Relaxed surfaces of IrCu (C2/m)

Miller indices refer to the conventional cell with roughly a = 8.9 Å, b = 2.7 Å, c = 22.0 Å, beta = 100.0°. A slab's termination, or an adsorbate's site, needn't be the most stable one. Unless it was free, the lattice is the bulk crystal's, which may come from another functional.

A (001) slab (10 Cu and 10 Ir atoms), relaxed in r2SCAN:
20
Lattice="2.7182 0 0 -1.3591 4.4769 0 0 0 34.4993" pbc="T T F"
Cu 1.361 1.639 7.37
Cu 0.002 3.596 7.972
Cu 0.002 0.803 9.161
Cu 1.36 2.751 9.904
Cu 1.36 0.051 11.032
Ir 0.001 2.054 12.043
Ir 1.36 4.062 13.212
Ir 1.36 1.618 14.322
Ir 0 3.653 15.521
Ir 0.001 1.218 16.674
Ir 1.358 3.259 17.825
Ir 1.359 0.824 18.978
Ir 0 2.859 20.178
Ir -0.001 0.415 21.288
Ir 1.358 2.423 22.456
Cu -0.001 4.426 23.468
Cu -0.001 1.726 24.596
Cu 1.357 3.674 25.338
Cu 1.358 0.881 26.527
Cu -0.002 2.838 27.13

A (001) slab with H added as an adsorbate (30 Cu, 1 H and 30 Ir atoms), relaxed in r2SCAN with the first 48 atoms held:
61
Lattice="-4.0773 4.4769 0 -4.0773 -4.4769 0 0 0 34.4993" pbc="T T F"
Cu -5.434 -2.838 6.12
Cu -2.716 -2.838 6.12
Cu -4.075 1.639 6.12
Cu -6.794 -0.881 6.722
Cu -4.076 -0.881 6.722
Cu -1.358 -0.881 6.722
Cu -4.076 -3.674 7.911
Cu -5.435 0.803 7.911
Cu -2.717 0.803 7.911
Cu -5.435 -1.726 8.654
Cu -2.717 -1.726 8.654
Cu -4.076 2.751 8.654
Cu -6.794 0.051 9.782
Cu -4.076 0.051 9.782
Cu -1.358 0.051 9.782
Ir -4.076 -2.423 10.793
Ir -5.435 2.054 10.793
Ir -2.717 2.054 10.793
Ir -5.436 -0.415 11.962
Ir -2.718 -0.415 11.962
Ir -4.077 4.062 11.962
Ir -5.436 -2.859 13.072
Ir -2.718 -2.859 13.072
Ir -4.077 1.618 13.072
Ir -6.796 -0.824 14.271
Ir -4.077 -0.824 14.271
Ir -1.359 -0.824 14.271
Ir -4.077 -3.259 15.424
Ir -5.436 1.218 15.424
Ir -2.718 1.218 15.424
Ir -5.437 -1.218 16.575
Ir -2.719 -1.218 16.575
Ir -4.078 3.259 16.575
Ir -6.795 0.824 17.728
Ir -4.077 0.824 17.728
Ir -1.359 0.824 17.728
Ir -4.078 -1.618 18.928
Ir -5.437 2.859 18.928
Ir -2.719 2.859 18.928
Ir -4.078 -4.062 20.038
Ir -5.437 0.415 20.038
Ir -2.719 0.415 20.038
Ir -5.438 -2.054 21.206
Ir -2.72 -2.054 21.206
Ir -4.079 2.423 21.206
Cu -6.797 -0.051 22.218
Cu -4.079 -0.051 22.218
Cu -1.36 -0.051 22.218
Cu -4.067 -2.757 23.345
Cu -5.451 1.72 23.345
Cu -2.72 1.741 23.332
Cu -5.431 -0.808 24.109
Cu -2.72 -0.798 24.055
Cu -4.086 3.669 24.108
Cu -4.061 0.874 25.25
Cu -1.379 0.874 25.25
Cu -6.798 0.838 25.367
Cu -4.057 -1.655 25.901
Cu -5.46 2.822 25.9
Cu -2.721 2.812 25.879
H -2.721 -2.457 26.646

A (001) slab with H added as an adsorbate (30 Cu, 1 H and 30 Ir atoms), relaxed in r2SCAN with the first 48 atoms held:
61
Lattice="-4.0773 4.4769 0 -4.0773 -4.4769 0 0 0 34.4993" pbc="T T F"
Cu -5.434 -2.838 6.12
Cu -2.716 -2.838 6.12
Cu -4.075 1.639 6.12
Cu -6.794 -0.881 6.722
Cu -4.076 -0.881 6.722
Cu -1.358 -0.881 6.722
Cu -4.076 -3.674 7.911
Cu -5.435 0.803 7.911
Cu -2.717 0.803 7.911
Cu -5.435 -1.726 8.654
Cu -2.717 -1.726 8.654
Cu -4.076 2.751 8.654
Cu -6.794 0.051 9.782
Cu -4.076 0.051 9.782
Cu -1.358 0.051 9.782
Ir -4.076 -2.423 10.793
Ir -5.435 2.054 10.793
Ir -2.717 2.054 10.793
Ir -5.436 -0.415 11.962
Ir -2.718 -0.415 11.962
Ir -4.077 4.062 11.962
Ir -5.436 -2.859 13.072
Ir -2.718 -2.859 13.072
Ir -4.077 1.618 13.072
Ir -6.796 -0.824 14.271
Ir -4.077 -0.824 14.271
Ir -1.359 -0.824 14.271
Ir -4.077 -3.259 15.424
Ir -5.436 1.218 15.424
Ir -2.718 1.218 15.424
Ir -5.437 -1.218 16.575
Ir -2.719 -1.218 16.575
Ir -4.078 3.259 16.575
Ir -6.795 0.824 17.728
Ir -4.077 0.824 17.728
Ir -1.359 0.824 17.728
Ir -4.078 -1.618 18.928
Ir -5.437 2.859 18.928
Ir -2.719 2.859 18.928
Ir -4.078 -4.062 20.038
Ir -5.437 0.415 20.038
Ir -2.719 0.415 20.038
Ir -5.438 -2.054 21.206
Ir -2.72 -2.054 21.206
Ir -4.079 2.423 21.206
Cu -6.797 -0.051 22.218
Cu -4.079 -0.051 22.218
Cu -1.36 -0.051 22.218
Cu -4.079 -2.755 23.326
Cu -5.464 1.698 23.369
Cu -2.693 1.698 23.369
Cu -4.079 3.632 24.038
Cu -5.451 -0.808 24.081
Cu -2.706 -0.808 24.081
Cu -6.825 0.813 25.346
Cu -4.079 0.807 25.283
Cu -1.333 0.813 25.347
Cu -5.412 2.772 25.84
Cu -2.745 2.772 25.839
Cu -4.079 -1.666 25.877
H -4.081 -3.262 26.424

A (001) slab with CO added as an adsorbate (1 C, 30 Cu, 30 Ir and 1 O atoms), relaxed in r2SCAN with the first 48 atoms held:
62
Lattice="-4.0773 4.4769 0 -4.0773 -4.4769 0 0 0 34.4993" pbc="T T F"
Cu -5.434 -2.838 6.12
Cu -2.716 -2.838 6.12
Cu -4.075 1.639 6.12
Cu -6.794 -0.881 6.722
Cu -4.076 -0.881 6.722
Cu -1.358 -0.881 6.722
Cu -4.076 -3.674 7.911
Cu -5.435 0.803 7.911
Cu -2.717 0.803 7.911
Cu -5.435 -1.726 8.654
Cu -2.717 -1.726 8.654
Cu -4.076 2.751 8.654
Cu -6.794 0.051 9.782
Cu -4.076 0.051 9.782
Cu -1.358 0.051 9.782
Ir -4.076 -2.423 10.793
Ir -5.435 2.054 10.793
Ir -2.717 2.054 10.793
Ir -5.436 -0.415 11.962
Ir -2.718 -0.415 11.962
Ir -4.077 4.062 11.962
Ir -5.436 -2.859 13.072
Ir -2.718 -2.859 13.072
Ir -4.077 1.618 13.072
Ir -6.796 -0.824 14.271
Ir -4.077 -0.824 14.271
Ir -1.359 -0.824 14.271
Ir -4.077 -3.259 15.424
Ir -5.436 1.218 15.424
Ir -2.718 1.218 15.424
Ir -5.437 -1.218 16.575
Ir -2.719 -1.218 16.575
Ir -4.078 3.259 16.575
Ir -6.795 0.824 17.728
Ir -4.077 0.824 17.728
Ir -1.359 0.824 17.728
Ir -4.078 -1.618 18.928
Ir -5.437 2.859 18.928
Ir -2.719 2.859 18.928
Ir -4.078 -4.062 20.038
Ir -5.437 0.415 20.038
Ir -2.719 0.415 20.038
Ir -5.438 -2.054 21.206
Ir -2.72 -2.054 21.206
Ir -4.079 2.423 21.206
Cu -6.797 -0.051 22.218
Cu -4.079 -0.051 22.218
Cu -1.36 -0.051 22.218
Cu -2.72 1.731 23.328
Cu -4.062 -2.764 23.353
Cu -5.454 1.713 23.353
Cu -2.719 -0.808 24.047
Cu -5.434 -0.823 24.095
Cu -4.082 3.655 24.095
Cu -4.057 0.845 25.248
Cu -1.381 0.846 25.248
Cu -6.796 0.81 25.384
Cu -4.077 -1.668 25.901
Cu -5.438 2.809 25.9
Cu -2.72 2.792 25.873
C -2.719 -2.589 27.087
O -2.721 -2.736 28.245

A (001) slab with CO added as an adsorbate (1 C, 30 Cu, 30 Ir and 1 O atoms), relaxed in r2SCAN with the first 48 atoms held:
62
Lattice="-4.0773 4.4769 0 -4.0773 -4.4769 0 0 0 34.4993" pbc="T T F"
Cu -5.434 -2.838 6.12
Cu -2.716 -2.838 6.12
Cu -4.075 1.639 6.12
Cu -6.794 -0.881 6.722
Cu -4.076 -0.881 6.722
Cu -1.358 -0.881 6.722
Cu -4.076 -3.674 7.911
Cu -5.435 0.803 7.911
Cu -2.717 0.803 7.911
Cu -5.435 -1.726 8.654
Cu -2.717 -1.726 8.654
Cu -4.076 2.751 8.654
Cu -6.794 0.051 9.782
Cu -4.076 0.051 9.782
Cu -1.358 0.051 9.782
Ir -4.076 -2.423 10.793
Ir -5.435 2.054 10.793
Ir -2.717 2.054 10.793
Ir -5.436 -0.415 11.962
Ir -2.718 -0.415 11.962
Ir -4.077 4.062 11.962
Ir -5.436 -2.859 13.072
Ir -2.718 -2.859 13.072
Ir -4.077 1.618 13.072
Ir -6.796 -0.824 14.271
Ir -4.077 -0.824 14.271
Ir -1.359 -0.824 14.271
Ir -4.077 -3.259 15.424
Ir -5.436 1.218 15.424
Ir -2.718 1.218 15.424
Ir -5.437 -1.218 16.575
Ir -2.719 -1.218 16.575
Ir -4.078 3.259 16.575
Ir -6.795 0.824 17.728
Ir -4.077 0.824 17.728
Ir -1.359 0.824 17.728
Ir -4.078 -1.618 18.928
Ir -5.437 2.859 18.928
Ir -2.719 2.859 18.928
Ir -4.078 -4.062 20.038
Ir -5.437 0.415 20.038
Ir -2.719 0.415 20.038
Ir -5.438 -2.054 21.206
Ir -2.72 -2.054 21.206
Ir -4.079 2.423 21.206
Cu -6.797 -0.051 22.218
Cu -4.079 -0.051 22.218
Cu -1.36 -0.051 22.218
Cu -4.077 -2.748 23.339
Cu -5.44 1.729 23.339
Cu -2.72 1.722 23.354
Cu -5.467 -0.839 24.095
Cu -2.72 -0.803 24.071
Cu -4.05 3.639 24.095
Cu -4.097 0.87 25.239
Cu -1.343 0.871 25.239
Cu -6.797 0.872 25.261
Cu -4.054 -1.645 25.862
Cu -5.464 2.832 25.861
Cu -2.721 2.848 25.995
C -2.728 2.703 27.814
O -2.731 2.579 28.945

A (001) slab with CO added as an adsorbate (1 C, 30 Cu, 30 Ir and 1 O atoms), relaxed in r2SCAN with the first 48 atoms held:
62
Lattice="-4.0773 4.4769 0 -4.0773 -4.4769 0 0 0 34.4993" pbc="T T F"
Cu -5.434 -2.838 6.12
Cu -2.716 -2.838 6.12
Cu -4.075 1.639 6.12
Cu -6.794 -0.881 6.722
Cu -4.076 -0.881 6.722
Cu -1.358 -0.881 6.722
Cu -4.076 -3.674 7.911
Cu -5.435 0.803 7.911
Cu -2.717 0.803 7.911
Cu -5.435 -1.726 8.654
Cu -2.717 -1.726 8.654
Cu -4.076 2.751 8.654
Cu -6.794 0.051 9.782
Cu -4.076 0.051 9.782
Cu -1.358 0.051 9.782
Ir -4.076 -2.423 10.793
Ir -5.435 2.054 10.793
Ir -2.717 2.054 10.793
Ir -5.436 -0.415 11.962
Ir -2.718 -0.415 11.962
Ir -4.077 4.062 11.962
Ir -5.436 -2.859 13.072
Ir -2.718 -2.859 13.072
Ir -4.077 1.618 13.072
Ir -6.796 -0.824 14.271
Ir -4.077 -0.824 14.271
Ir -1.359 -0.824 14.271
Ir -4.077 -3.259 15.424
Ir -5.436 1.218 15.424
Ir -2.718 1.218 15.424
Ir -5.437 -1.218 16.575
Ir -2.719 -1.218 16.575
Ir -4.078 3.259 16.575
Ir -6.795 0.824 17.728
Ir -4.077 0.824 17.728
Ir -1.359 0.824 17.728
Ir -4.078 -1.618 18.928
Ir -5.437 2.859 18.928
Ir -2.719 2.859 18.928
Ir -4.078 -4.062 20.038
Ir -5.437 0.415 20.038
Ir -2.719 0.415 20.038
Ir -5.438 -2.054 21.206
Ir -2.72 -2.054 21.206
Ir -4.079 2.423 21.206
Cu -6.797 -0.051 22.218
Cu -4.079 -0.051 22.218
Cu -1.36 -0.051 22.218
Cu -4.078 -2.768 23.322
Cu -5.462 1.693 23.362
Cu -2.693 1.693 23.364
Cu -4.078 3.638 24.026
Cu -5.439 -0.829 24.07
Cu -2.718 -0.828 24.071
Cu -4.079 0.792 25.276
Cu -6.806 0.796 25.357
Cu -1.347 0.795 25.366
Cu -5.408 2.759 25.819
Cu -2.75 2.758 25.817
Cu -4.077 -1.655 25.891
C -4.094 -3.323 26.917
O -4.076 -3.645 28.038
